Relaxed structures: K2NaLaF6

The Na and La atoms of K2NaLaF6 were arranged in different patterns on the sites that they share. All patterns used one cell of 20 atoms with 4 of these sites, and the atoms and the lattice relaxed.

K2NaLaF6 (I4/m), relaxed in HSE06 (VASP):
{"group": "I4/m", "cell": {"a": 6.301, "c": 9.148}, "sites": [["F", "4e", 0, 0, 0.2484], ["F", "8h", 0.1737, 0.3231, 0.5], ["K", "4d", 0, 0.5, 0.25], ["La", "2b", 0, 0, 0.5], ["Na", "2a", 0, 0, 0]]}

K2NaLaF6 (I4/m), relaxed in r2SCAN (VASP):
{"group": "I4/m", "cell": {"a": 6.201, "c": 9.11}, "sites": [["F", "4e", 0, 0, 0.2467], ["F", "8h", 0.1715, 0.6758, 0], ["K", "4d", 0, 0.5, 0.25], ["La", "2b", 0, 0, 0.5], ["Na", "2a", 0, 0, 0]]}

K2NaLaF6 (I4/m), relaxed in MS1 (VASP):
{"group": "I4/m", "cell": {"a": 6.283, "c": 9.147}, "sites": [["F", "4e", 0, 0, 0.2478], ["F", "8h", 0.1764, 0.3232, 0.5], ["K", "4d", 0, 0.5, 0.25], ["La", "2b", 0, 0, 0.5], ["Na", "2a", 0, 0, 0]]}

K2NaLaF6 (I4/m), relaxed in BLYP+D3 (SIESTA):
{"group": "I4/m", "cell": {"a": 6.308, "c": 9.277}, "sites": [["F", "4e", 0, 0, 0.248], ["F", "8h", 0.1761, 0.6793, 0], ["K", "4d", 0, 0.5, 0.25], ["La", "2b", 0, 0, 0.5], ["Na", "2a", 0, 0, 0]]}

K2NaLaF6 (P4/mcc), unstable to distortion according to a learned potential, relaxed in PBEsol (Quantum ESPRESSO):
{"group": "P4/mcc", "cell": {"a": 6.19, "c": 9.384}, "sites": [["F", "2a", 0, 0, 0.25], ["F", "2c", 0.5, 0.5, 0.25], ["F", "8m", 0.1729, 0.3376, 0.5], ["K", "4f", 0, 0.5, 0.25], ["La", "2d", 0.5, 0.5, 0], ["Na", "2b", 0, 0, 0]]}

K2NaLaF6 (P4/mcc), unstable to distortion according to a learned potential, relaxed in r2SCAN (VASP):
{"group": "P4/mcc", "cell": {"a": 6.128, "c": 9.435}, "sites": [["F", "2a", 0, 0, 0.25], ["F", "2c", 0.5, 0.5, 0.25], ["F", "8m", 0.1698, 0.3324, 0.5], ["K", "4f", 0, 0.5, 0.25], ["La", "2d", 0.5, 0.5, 0], ["Na", "2b", 0, 0, 0]]}

K2NaLaF6 (P4/mcc), unstable to distortion according to a learned potential, relaxed in MS1 (VASP):
{"group": "P4/mcc", "cell": {"a": 6.21, "c": 9.468}, "sites": [["F", "2a", 0, 0, 0.25], ["F", "2c", 0.5, 0.5, 0.25], ["F", "8m", 0.1752, 0.3326, 0.5], ["K", "4f", 0, 0.5, 0.25], ["La", "2d", 0.5, 0.5, 0], ["Na", "2b", 0, 0, 0]]}

K2NaLaF6 (P4/mcc), unstable to distortion according to a learned potential, relaxed in BLYP+D3 (SIESTA):
{"group": "P4/mcc", "cell": {"a": 6.246, "c": 9.679}, "sites": [["F", "2a", 0, 0, 0.25], ["F", "2c", 0.5, 0.5, 0.25], ["F", "8m", 0.1736, 0.3313, 0.5], ["K", "4f", 0, 0.5, 0.25], ["La", "2d", 0.5, 0.5, 0], ["Na", "2b", 0, 0, 0]]}

K2NaLaF6 (P4/mbm), unstable to distortion according to a learned potential, relaxed in PBEsol (Quantum ESPRESSO):
{"group": "P4/mbm", "cell": {"a": 6.254, "c": 9.346}, "sites": [["F", "4e", 0, 0, 0.2598], ["F", "4g", 0.2497, 0.7497, 0], ["F", "4h", 0.1643, 0.3357, 0.5], ["K", "4f", 0, 0.5, 0.1673], ["La", "2b", 0, 0, 0.5], ["Na", "2a", 0, 0, 0]]}

K2NaLaF6 (P4/mbm), unstable to distortion according to a learned potential, relaxed in r2SCAN (VASP):
{"group": "P4/mbm", "cell": {"a": 6.242, "c": 9.231}, "sites": [["F", "4e", 0, 0, 0.2559], ["F", "4g", 0.2497, 0.7497, 0], ["F", "4h", 0.1597, 0.3403, 0.5], ["K", "4f", 0, 0.5, 0.1698], ["La", "2b", 0, 0, 0.5], ["Na", "2a", 0, 0, 0]]}

K2NaLaF6 (P4/mbm), unstable to distortion according to a learned potential, relaxed in MS1 (VASP):
{"group": "P4/mbm", "cell": {"a": 6.294, "c": 9.387}, "sites": [["F", "4e", 0, 0, 0.26], ["F", "4g", 0.2496, 0.7496, 0], ["F", "4h", 0.1646, 0.3354, 0.5], ["K", "4f", 0, 0.5, 0.1698], ["La", "2b", 0, 0, 0.5], ["Na", "2a", 0, 0, 0]]}

K2NaLaF6 (P4/mbm), unstable to distortion according to a learned potential, relaxed in BLYP+D3 (SIESTA):
{"group": "P4/mbm", "cell": {"a": 6.348, "c": 9.353}, "sites": [["F", "4e", 0, 0, 0.257], ["F", "4g", 0.2496, 0.7496, 0], ["F", "4h", 0.1587, 0.3413, 0.5], ["K", "4f", 0, 0.5, 0.1733], ["La", "2b", 0, 0, 0.5], ["Na", "2a", 0, 0, 0]]}
